Relaxed structures: HfGe2 on GaAs(110)

The contact is strained to fit the semiconductor's face, in one or more orientations, and the learned potential PET-MAD chose the terminations. DFT then relaxed each cell, with the semiconductor's middle held.

A periodic cell with two interfaces (As52Ga52Ge60Hf38), relaxed in r2SCAN:
202
Lattice="8.0194 0 0 0 11.3412 0 0.1746 -3.0645 46.436" pbc="T T T"
Ga 2.005 2.835 0
Ga 6.015 2.835 0
As 0 4.253 0
As 4.01 4.253 0
Ga 2.005 8.506 0
Ga 6.015 8.506 0
As 0 9.924 0
As 4.01 9.924 0
Ga 4.01 0 2.005
Ga 8.019 0 2.005
As 2.005 1.418 2.005
As 6.015 1.418 2.005
Ga 4.01 5.671 2.005
Ga 8.019 5.671 2.005
As 2.005 7.088 2.005
As 6.015 7.088 2.005
Ga 2.005 2.835 4.01
Ga 6.015 2.835 4.01
As 4.01 4.253 4.01
As 8.019 4.253 4.01
Ga 2.005 8.506 4.01
Ga 6.015 8.506 4.01
As 4.01 9.924 4.01
As 8.019 9.924 4.01
Ga 4.01 0 6.015
Ga 8.019 0 6.015
As 2.005 1.418 6.015
As 6.015 1.418 6.015
Ga 4.01 5.671 6.015
Ga 8.019 5.671 6.015
As 2.005 7.088 6.015
As 6.015 7.088 6.015
As 4.01 4.153 7.963
As 8.019 4.153 7.963
Ga 2.005 8.598 7.974
Ga 6.015 8.598 7.974
Ga 2.005 2.75 8.075
Ga 6.015 2.75 8.075
As 4.01 10.018 8.068
As 8.02 10.018 8.068
Ga 4.01 5.71 9.8
Ga 8.019 5.71 9.8
As 2.005 7.073 9.843
As 6.015 7.073 9.843
Ga 4.01 0.014 10.202
Ga 8.02 0.013 10.202
As 2.005 1.514 10.234
As 6.015 1.514 10.234
Ga 2.005 8.131 12.047
Ga 6.015 8.131 12.047
Ga 2.005 3.231 12.107
Ga 6.014 3.231 12.107
As 4.01 4.867 12.133
As 8.02 4.867 12.133
As 4.01 9.697 12.108
As 8.02 9.697 12.108
Ge 2.004 1.411 14.06
Ge 6.014 1.411 14.06
Hf 4.008 7.042 14.118
Hf 8.018 7.042 14.118
Hf 4.009 3.265 14.386
Hf 8.019 3.265 14.386
Hf 4.01 -0.423 14.524
Hf 8.019 -0.423 14.524
Ge 2.003 5.203 14.863
Ge 6.013 5.203 14.863
Ge 2.004 8.943 14.873
Ge 6.014 8.943 14.873
Ge 2.006 3.103 16.456
Ge 6.016 3.103 16.456
Ge 2.006 -0.422 16.565
Ge 6.016 -0.422 16.565
Ge 2.006 7.056 16.657
Ge 6.015 7.056 16.657
Hf 4.01 5.146 17.25
Hf 8.02 5.146 17.25
Hf 4.01 8.92 17.326
Hf 8.02 8.92 17.326
Hf 4.011 1.357 17.36
Hf 8.021 1.357 17.36
Ge 2.007 1.357 19.445
Ge 6.017 1.357 19.445
Ge 4.01 3.265 19.405
Ge 8.019 3.265 19.405
Ge 2.006 5.129 19.393
Ge 6.015 5.129 19.393
Ge 4.01 7.024 19.406
Ge 8.019 7.024 19.406
Ge 2.006 8.932 19.433
Ge 6.016 8.932 19.433
Ge 4.01 -0.549 19.452
Ge 8.02 -0.549 19.452
Hf 2.005 -0.534 21.594
Hf 6.015 -0.534 21.594
Hf 2.006 3.266 21.566
Hf 6.015 3.266 21.566
Hf 2.006 7.025 21.558
Hf 6.016 7.025 21.558
Ge 4.01 1.369 22.198
Ge 8.02 1.369 22.198
Ge 4.011 5.145 22.195
Ge 8.021 5.145 22.195
Ge 4.011 8.912 22.195
Ge 8.02 8.912 22.195
Ge 4.008 -0.533 23.995
Ge 8.018 -0.533 23.995
Ge 4.009 3.261 24.004
Ge 8.018 3.261 24.004
Ge 4.008 7.025 24
Ge 8.018 7.025 24
Hf 2.005 1.37 24.632
Hf 6.014 1.37 24.632
Hf 2.004 8.907 24.636
Hf 6.013 8.907 24.636
Hf 2.004 5.147 24.651
Hf 6.014 5.147 24.651
Ge 1.999 -0.546 26.769
Ge 6.009 -0.546 26.769
Ge 4.01 1.371 26.772
Ge 8.019 1.371 26.772
Ge 2.005 3.243 26.786
Ge 6.014 3.243 26.786
Ge 4.011 5.156 26.796
Ge 8.021 5.156 26.796
Ge 2.004 7.029 26.814
Ge 6.014 7.029 26.814
Ge 4.009 8.911 26.795
Ge 8.019 8.911 26.795
Hf 4.004 -0.549 28.861
Hf 8.014 -0.549 28.861
Hf 4.013 3.254 28.9
Hf 8.022 3.254 28.9
Hf 4.015 7.027 28.97
Hf 8.024 7.027 28.97
Ge 2.013 5.152 29.55
Ge 6.023 5.152 29.55
Ge 2 1.275 29.589
Ge 6.01 1.275 29.589
Ge 1.997 8.999 29.704
Ge 6.007 8.999 29.704
Ge 2.023 3.231 31.26
Ge 6.032 3.231 31.26
Ge 2.023 6.972 31.406
Ge 6.032 6.972 31.406
Hf 4.02 1.377 31.716
Hf 8.03 1.377 31.716
Ge 1.979 -0.581 31.798
Ge 5.989 -0.581 31.798
Hf 4.002 8.851 31.953
Hf 8.012 8.851 31.953
Hf 4.038 5.071 32.074
Hf 8.047 5.071 32.074
Hf 2.107 2.868 33.902
Hf 6.117 2.868 33.902
Ga 3.305 -1.145 34.194
Ga 7.315 -1.145 34.194
Ga 2.093 5.627 34.17
Ga 6.103 5.627 34.17
As 4.098 7.166 34.19
As 8.107 7.166 34.19
As 4.136 1.201 34.503
As 8.146 1.201 34.503
As 2.08 4.208 36.35
As 6.089 4.208 36.35
As 2.198 -1.686 36.381
As 6.208 -1.686 36.381
Ga 4.086 2.725 36.45
Ga 8.096 2.725 36.45
Ga 0.184 8.213 36.451
Ga 4.194 8.213 36.451
Ga 2.197 -0.234 38.368
Ga 6.207 -0.234 38.368
As 0.179 1.213 38.388
As 4.188 1.213 38.388
As 0.184 6.83 38.441
As 4.193 6.83 38.441
Ga 2.183 5.463 38.482
Ga 6.193 5.463 38.482
As 2.179 -1.647 40.421
As 6.189 -1.647 40.421
Ga 0.175 2.606 40.421
Ga 4.184 2.606 40.421
As 2.179 4.024 40.421
As 6.189 4.024 40.421
Ga 0.175 8.277 40.421
Ga 4.184 8.277 40.421
Ga 2.179 -0.229 42.426
Ga 6.189 -0.229 42.426
As 0.175 1.188 42.426
As 4.184 1.188 42.426
Ga 2.179 5.441 42.426
Ga 6.189 5.441 42.426
As 0.175 6.859 42.426
As 4.184 6.859 42.426
As 2.179 -1.647 44.431
As 6.189 -1.647 44.431
Ga 0.175 2.606 44.431
Ga 4.184 2.606 44.431
As 2.179 4.024 44.431
As 6.189 4.024 44.431
Ga 0.175 8.277 44.431
Ga 4.184 8.277 44.431

A periodic cell with two interfaces (As57Ga56Ge39Hf25), relaxed in r2SCAN:
177
Lattice="8.0194 5.6706 0 -8.0194 5.6706 0 2.4581 3.5709 40.9498" pbc="T T T"
Ga -2.005 2.835 0
Ga 2.005 2.835 0
As -4.01 4.253 0
As 0 4.253 0
As 4.01 4.253 0
Ga -2.005 8.506 0
Ga 2.005 8.506 0
As 0 9.924 0
Ga -4.01 5.671 2.005
Ga 0 5.671 2.005
Ga 4.01 5.671 2.005
As -6.015 7.088 2.005
As -2.005 7.088 2.005
As 2.005 7.088 2.005
As 6.015 7.088 2.005
Ga 0 11.341 2.005
Ga -2.005 2.835 4.01
Ga 2.005 2.835 4.01
As -4.01 4.253 4.01
As 0 4.253 4.01
As 4.01 4.253 4.01
Ga -2.005 8.506 4.01
Ga 2.005 8.506 4.01
As 0 9.924 4.01
Ga -4.01 5.671 6.015
Ga 0 5.671 6.015
Ga 4.01 5.671 6.015
As -6.015 7.088 6.015
As -2.005 7.088 6.015
As 2.005 7.088 6.015
As 6.015 7.088 6.015
Ga 0 11.341 6.015
Ga -2.047 2.902 7.933
Ga 2.013 2.893 7.96
As -4.047 4.274 8.006
As -0.014 4.269 8.026
Ga -2.007 8.501 8.044
As 0.032 9.87 8.009
As 4.011 4.266 8.053
Ga 2.019 8.421 8.113
As 5.95 6.999 9.754
Ga -3.91 5.777 9.939
Ga 0.003 11.391 9.908
Ga 0.047 5.732 10
As -5.979 7.131 10.003
Ga 3.9 5.6 10.139
As -1.944 7.197 10.118
As 2.013 7.165 10.251
Ga 6.203 8.4 11.648
As 4.081 9.759 11.812
As 0.025 4.263 12.043
Ga 2.018 2.85 12.129
As 3.997 4.324 12.322
As -0.481 11.107 12.291
Ga -1.941 8.44 12.373
Hf 2.119 11.383 12.5
Ga 1.572 7.618 12.875
Ge -2.95 5.925 13.357
Ge 5.081 7.584 13.691
Hf -0.154 2.021 14.145
Hf -0.194 5.829 14.265
Hf -0.097 9.469 14.312
Hf 3.262 5.801 14.538
Hf -4.736 7.7 14.547
Hf 3.275 9.483 14.625
Ge -2.038 3.912 15.151
Ge 5.993 5.69 15.165
Ge -2.065 7.751 15.186
Ge 1.347 3.91 15.413
Ge 1.397 11.462 15.364
Ge 1.346 7.64 15.585
Ge 3.639 3.901 16.435
Ge -4.371 5.793 16.483
Ge 3.638 7.654 16.546
Ge 6.821 7.642 16.803
Ge -1.208 5.829 16.877
Ge -1.185 9.516 16.927
Hf 1.489 2.02 17.555
Hf 1.487 5.77 17.618
Hf 1.49 9.572 17.604
Hf 4.969 5.762 17.919
Hf -3.076 7.696 17.943
Hf 4.971 9.569 17.912
Ge -0.382 3.906 18.576
Ge -0.372 11.45 18.595
Ge -0.374 7.667 18.656
Ge 2.866 3.89 19.004
Ge 2.862 7.664 19.035
Ge 2.854 11.462 18.981
Ge -2.831 5.814 19.933
Ge 5.251 7.678 19.873
Ge -2.827 9.54 19.94
Ge 0.472 5.762 20.327
Ge 8.472 7.681 20.251
Ge 0.462 9.568 20.324
Hf 3.152 5.769 21.009
Hf -4.884 7.671 20.956
Hf 3.144 9.571 20.958
Hf -1.432 3.968 21.27
Hf 6.592 5.732 21.273
Hf -1.43 7.681 21.367
Ge 1.321 3.828 22.031
Ge 1.312 11.49 21.98
Ge 1.268 7.667 22.089
Ge 4.445 7.703 22.352
Ge -3.681 5.811 22.57
Ge -3.645 9.499 22.61
Ge 6.873 7.718 23.13
Ge -1.326 5.74 23.442
Ge -1.296 9.598 23.479
Ge 2.13 5.708 23.718
Ge 2.088 9.6 23.702
Hf 4.832 5.943 24.332
Hf 4.798 9.46 24.386
Ge -5.736 7.774 24.53
Hf 0.237 11.57 24.504
Hf 0.227 3.861 24.57
Hf -3.058 7.604 24.564
Hf 0.181 7.594 24.681
Ge 2.845 7.663 25.276
As 6.504 7.633 25.636
Ga 2.413 3.565 26.697
As 4.421 11.079 26.675
As 4.519 4.83 26.781
As 0.477 5.409 26.782
Ga -1.553 8.839 26.778
As 0.415 10.478 26.931
Ga 2.558 9.334 27.076
Ga 6.443 9.726 27.16
Ga 4.508 6.31 28.821
As -5.634 7.86 28.818
As 6.453 7.878 28.877
Ga 0.426 12.043 28.861
Ga -3.596 6.489 28.962
Ga 0.475 6.487 29.024
As -1.558 7.821 29.017
As 2.554 7.81 28.998
Ga 2.461 3.544 30.879
As 0.465 4.964 30.935
As 4.471 4.979 30.9
Ga 6.456 9.237 30.937
As 0.452 10.668 30.918
As 4.449 10.664 30.917
Ga 2.465 9.239 30.978
Ga -1.546 9.25 30.974
Ga 0.453 6.399 32.934
Ga 4.459 6.394 32.914
As 6.465 7.816 32.934
Ga 0.463 12.076 32.924
Ga 4.463 12.082 32.93
As 2.463 13.501 32.918
As -1.547 7.817 32.953
As 2.456 7.812 32.956
Ga 2.458 3.571 34.935
As 0.453 4.988 34.935
As 4.463 4.988 34.935
Ga -1.552 9.241 34.935
Ga 2.458 9.241 34.935
Ga 6.468 9.241 34.935
As 0.453 10.659 34.935
As 4.463 10.659 34.935
Ga 0.453 6.406 36.94
Ga 4.463 6.406 36.94
As -1.552 7.824 36.94
As 2.458 7.824 36.94
As 6.468 7.824 36.94
Ga 0.453 12.077 36.94
Ga 4.463 12.077 36.94
As 2.458 13.494 36.94
Ga 2.458 3.571 38.945
As 0.453 4.988 38.945
As 4.463 4.988 38.945
Ga -1.552 9.241 38.945
Ga 2.458 9.241 38.945
Ga 6.468 9.241 38.945
As 0.453 10.659 38.945
As 4.463 10.659 38.945

A periodic cell with two interfaces (As51Ga49Ge36Hf27), relaxed in r2SCAN:
163
Lattice="8.0194 0 0 0 11.3412 0 -1.3199 -1.7191 37.8042" pbc="T T T"
Ga 2.005 2.835 0
Ga 6.015 2.835 0
As 0 4.253 0
As 4.01 4.253 0
Ga 2.005 8.506 0
Ga 6.015 8.506 0
As 0 9.924 0
As 4.01 9.924 0
Ga 0 0 2.005
Ga 4.01 0 2.005
As 2.005 1.418 2.005
As 6.015 1.418 2.005
Ga 0 5.671 2.005
Ga 4.01 5.671 2.005
As 2.005 7.088 2.005
As 6.015 7.088 2.005
Ga 2.005 2.835 4.01
Ga 6.015 2.835 4.01
As 0 4.253 4.01
As 4.01 4.253 4.01
Ga 2.005 8.506 4.01
Ga 6.015 8.506 4.01
As 0 9.924 4.01
As 4.01 9.924 4.01
Ga 0 0 6.015
Ga 4.01 0 6.015
As 2.005 1.418 6.015
As 6.015 1.418 6.015
Ga 0 5.671 6.015
Ga 4.01 5.671 6.015
As 2.005 7.088 6.015
As 6.015 7.088 6.015
Ga 5.987 2.843 8.035
As 3.985 4.239 8.041
Ga 2.001 8.44 8.044
Ga 6.003 8.55 7.956
As 0.016 9.897 7.961
As 3.958 9.872 7.975
Ga 1.975 2.812 8.054
As -0.017 4.27 8.063
Ga -0.067 -0.031 9.932
Ga 3.901 -0.031 9.924
As 6.006 7.17 9.942
As 5.911 1.34 9.973
Ga 4.108 5.653 10.048
As 1.929 1.44 10.124
Ga 0.014 5.743 10.058
As 2.098 7.08 10.1
As 0.038 9.722 11.811
Ga 5.783 8.359 12.079
Ga 4.969 1.909 12.186
As 4.613 4.465 12.251
As 0.258 4.763 12.301
Ga 2.044 8.342 12.266
As 4.214 10.362 12.309
Hf 2.207 2.985 12.359
Ga 0.824 0.849 13.199
Hf 6.857 2.962 13.83
Hf 6.864 6.516 13.822
Hf 6.617 10.636 13.814
Hf 3.637 0.921 14.432
Hf 3.693 8.627 14.489
Ge 1.527 6.714 14.613
Hf 3.714 4.857 14.709
Ge 1.457 10.425 14.94
Ge 1.51 2.962 14.97
Ge 6.737 8.606 15.63
Ge 6.651 1.05 15.765
Ge 6.601 4.785 15.788
Ge 4.829 2.855 16.1
Ge 4.919 6.763 16.116
Ge 4.816 10.465 16.144
Ge 1.905 1.009 16.678
Ge 1.875 4.841 16.741
Ge 1.884 8.486 16.651
Hf -0.221 2.908 17.363
Hf -0.233 6.698 17.357
Hf -0.205 10.465 17.354
Hf 4.532 1.008 18.13
Hf 4.509 4.803 18.095
Hf 4.531 8.593 18.115
Ge 2.373 2.919 18.594
Ge 2.386 6.685 18.617
Ge 2.363 10.445 18.585
Ge -0.546 1.014 19.327
Ge -0.568 4.803 19.342
Ge -0.54 8.576 19.318
Ge 5.722 2.901 19.741
Ge 5.75 6.698 19.742
Ge 5.739 -0.877 19.758
Ge 2.821 1.003 20.382
Ge 2.838 4.795 20.424
Ge 2.833 8.587 20.389
Hf 0.688 -0.889 20.938
Hf 0.7 2.917 20.916
Hf 0.703 6.688 20.934
Hf 5.429 4.805 21.736
Hf 5.445 1.005 21.773
Hf 5.44 8.598 21.77
Ge 3.281 -0.889 22.253
Ge 3.316 2.865 22.259
Ge 3.303 6.75 22.313
Ge 0.391 1.032 22.871
Ge 0.476 4.811 22.891
Ge 0.446 8.548 22.937
Ge 6.695 2.975 23.32
Ge 6.726 6.643 23.317
Ge 6.704 -0.895 23.406
Ge 3.731 4.816 23.999
Ge 3.758 0.898 24.09
Ge 3.746 8.688 24.076
Hf 1.549 -0.81 24.516
Hf 1.612 2.889 24.462
Hf 1.637 6.643 24.596
Hf 6.393 1.159 25.237
Hf 6.35 8.41 25.274
Hf 6.309 4.841 25.367
As 4.309 2.952 25.865
As 4.332 6.638 26.081
As 0.763 1.11 26.397
As 1.055 4.63 26.474
As 0.711 8.683 26.455
As 5.445 -0.872 26.78
Hf 3.287 8.92 26.804
Hf 3.351 0.76 26.936
Ga -0.935 3.021 27.361
Ga -0.348 6.482 27.382
Ga 2.918 3.942 27.907
As 5.017 5.201 28.009
Ga 1.548 -0.782 28.277
Ga -0.867 9.891 28.355
Ga 4.614 0.866 29.502
As 2.692 8.238 29.617
As 6.633 2.448 29.729
Ga 0.688 6.727 29.675
As 2.664 2.489 29.821
Ga 4.688 6.85 29.842
Ga 0.634 1.126 29.857
As 6.722 8.168 29.954
As 0.685 -0.302 31.79
As 4.695 -0.302 31.79
Ga 2.69 3.951 31.79
Ga 6.7 3.951 31.79
As 0.685 5.369 31.79
As 4.695 5.369 31.79
Ga 2.69 9.622 31.79
Ga 6.7 9.622 31.79
Ga 0.685 1.116 33.795
Ga 4.695 1.116 33.795
As 2.69 2.534 33.795
As 6.7 2.534 33.795
Ga 0.685 6.787 33.795
Ga 4.695 6.787 33.795
As 2.69 8.204 33.795
As 6.7 8.204 33.795
As 0.685 -0.302 35.799
As 4.695 -0.302 35.799
Ga 2.69 3.951 35.799
Ga 6.7 3.951 35.799
As 0.685 5.369 35.799
As 4.695 5.369 35.799
Ga 2.69 9.622 35.799
Ga 6.7 9.622 35.799

A periodic cell with two interfaces (As57Ga55Ge48Hf30), relaxed in r2SCAN:
190
Lattice="8.0194 0 0 0 11.3412 0 0.0278 1.9587 44.2043" pbc="T T T"
Ga 2.005 2.835 0
Ga 6.015 2.835 0
As 0 4.253 0
As 4.01 4.253 0
Ga 2.005 8.506 0
Ga 6.015 8.506 0
As 0 9.924 0
As 4.01 9.924 0
As 2.005 1.418 2.005
As 6.015 1.418 2.005
Ga 4.01 5.671 2.005
Ga 8.019 5.671 2.005
As 2.005 7.088 2.005
As 6.015 7.088 2.005
Ga 4.01 11.341 2.005
Ga 8.019 11.341 2.005
Ga 2.005 2.835 4.01
Ga 6.015 2.835 4.01
As 4.01 4.253 4.01
As 8.019 4.253 4.01
Ga 2.005 8.506 4.01
Ga 6.015 8.506 4.01
As 4.01 9.924 4.01
As 8.019 9.924 4.01
As 2.005 1.418 6.015
As 6.015 1.418 6.015
Ga 4.01 5.671 6.015
Ga 8.019 5.671 6.015
As 2.005 7.088 6.015
As 6.015 7.088 6.015
Ga 4.01 11.341 6.015
Ga 8.019 11.341 6.015
Ga 2.009 2.826 8.02
Ga 6.013 2.829 8.019
As 4.01 4.231 7.999
As 8.022 4.225 7.987
Ga 2.008 8.508 8.015
Ga 6.016 8.507 8.017
As 4.012 9.935 8.023
As 8.021 9.937 8.023
Ga 4.014 5.6 10.017
Ga 8.023 5.597 9.995
As 2.009 7.013 9.982
As 6.019 7.011 9.982
Ga 4.016 11.39 10.005
Ga 8.019 11.403 9.998
As 2.012 1.473 10.068
As 6.013 1.478 10.068
Ga 2.004 8.568 11.842
Ga 6.024 8.531 11.868
As 4.025 9.914 11.939
As 8.014 9.922 11.921
As 4.018 4.318 12.138
As 8.022 4.29 12.083
Ga 2.016 2.81 12.171
Ga 6.015 2.796 12.185
Ga 0.01 6.006 13.884
Ga 4.007 6.095 13.958
As 2.006 1.189 14.127
Ga 0.009 10.973 14.148
As 6.042 1.226 14.175
As 1.977 7.585 14.157
As 6.048 7.556 14.19
Ga 4.024 11.007 14.153
Ge 3.997 4.083 15.423
As 8.012 4.218 15.621
Hf 1.961 9.956 16.281
Hf 6.024 9.957 16.252
Hf 2.04 2.439 16.528
Hf 2.058 6.137 16.502
Hf 5.975 2.545 16.587
Hf 5.927 5.933 16.556
Ge 4.04 8.089 16.876
Ge 7.983 8.028 16.95
Ge 4.032 11.812 16.988
Ge 7.998 11.861 17.022
Ge 3.622 4.328 17.858
Ge 0.943 4.33 18.106
Ge 6.147 4.314 18.71
Ge 2.06 8.061 18.684
Ge 6.033 8.179 18.726
Ge 6.048 11.8 18.812
Ge 2.057 11.923 18.772
Hf 0.093 9.989 19.414
Hf 4.01 9.989 19.437
Hf 4.172 2.306 19.544
Hf 7.948 2.302 19.534
Hf 4.17 6.349 19.526
Hf 7.941 6.357 19.518
Ge 2.041 2.433 21.562
Ge 0.028 4.322 21.601
Ge 4.038 4.318 21.59
Ge 2.04 6.204 21.554
Ge 6.051 6.225 21.648
Ge 0.042 8.12 21.633
Ge 4.032 8.118 21.645
Ge 2.039 9.983 21.591
Ge 6.05 9.982 21.606
Ge 0.041 11.846 21.636
Ge 4.034 11.848 21.648
Ge 6.054 2.418 21.655
Hf 2.035 4.314 23.723
Hf 2.031 8.095 23.741
Hf 2.036 11.877 23.737
Hf 6.046 4.316 23.764
Hf 6.056 8.112 23.773
Hf 6.05 11.864 23.77
Ge 0.037 2.428 24.377
Ge 4.04 2.427 24.376
Ge 0.038 6.199 24.38
Ge 4.04 6.204 24.384
Ge 0.04 9.992 24.399
Ge 4.039 9.993 24.375
Ge 2.042 2.424 26.178
Ge 6.065 2.419 26.174
Ge 2.046 6.196 26.18
Ge 6.061 6.199 26.174
Ge 2.049 9.992 26.193
Ge 6.058 9.993 26.194
Hf 0.051 4.298 26.825
Hf 4.054 4.284 26.778
Hf 0.05 8.115 26.824
Hf 4.048 8.115 26.775
Hf 0.049 11.872 26.827
Hf 4.048 11.879 26.813
Ge 4.052 6.165 28.859
Ge 2.052 8.136 28.926
Ge 6.055 8.132 28.921
Ge 0.045 2.394 29.019
Ge 4.053 2.424 28.981
Ge 2.044 4.316 29.008
Ge 6.064 4.317 29.008
Ge 0.045 6.209 28.97
Ge 0.045 10.008 28.995
Ge 4.052 9.99 28.982
Ge 2.056 11.86 28.963
Ge 6.05 11.861 28.96
Hf 2.184 6.357 30.987
Hf 5.925 6.357 30.985
Hf 2.084 2.264 31.129
Hf 6.023 2.263 31.128
Hf 2.143 10.054 31.227
Hf 5.963 10.053 31.224
Ga 0.044 8.278 31.403
Ga 4.054 4.273 31.507
As 4.054 8.049 31.777
Ga 0.041 3.984 32.023
As 0.041 11.836 32.109
As 4.052 11.884 32.116
As 0.045 6.233 32.726
As 2.005 3.189 34.036
As 6.079 3.19 34.035
As 1.998 9.275 34.1
As 6.092 9.275 34.1
Ga 4.044 1.772 34.233
Ga 0.033 1.688 34.279
Ga 4.044 7.934 34.317
Ga 0.034 7.891 34.563
Ga 2.05 4.735 36.068
Ga 6.034 4.735 36.068
As 4.042 6.205 36.089
Ga 2.036 10.468 36.205
Ga 6.046 10.468 36.205
As 0.032 6.156 36.252
As 0.031 11.809 36.335
As 4.041 11.834 36.283
Ga 0.028 1.959 38.19
Ga 4.037 1.959 38.19
As 2.033 3.376 38.19
As 6.042 3.376 38.19
Ga 0.028 7.629 38.19
Ga 4.037 7.629 38.19
As 2.033 9.047 38.19
As 6.042 9.047 38.19
Ga 2.033 4.794 40.195
Ga 6.042 4.794 40.195
As 0.028 6.212 40.195
As 4.037 6.212 40.195
Ga 2.033 10.465 40.195
Ga 6.042 10.465 40.195
As 0.028 11.882 40.195
As 4.037 11.882 40.195
Ga 0.028 1.959 42.199
Ga 4.037 1.959 42.199
As 2.033 3.376 42.199
As 6.042 3.376 42.199
Ga 0.028 7.629 42.199
Ga 4.037 7.629 42.199
As 2.033 9.047 42.199
As 6.042 9.047 42.199
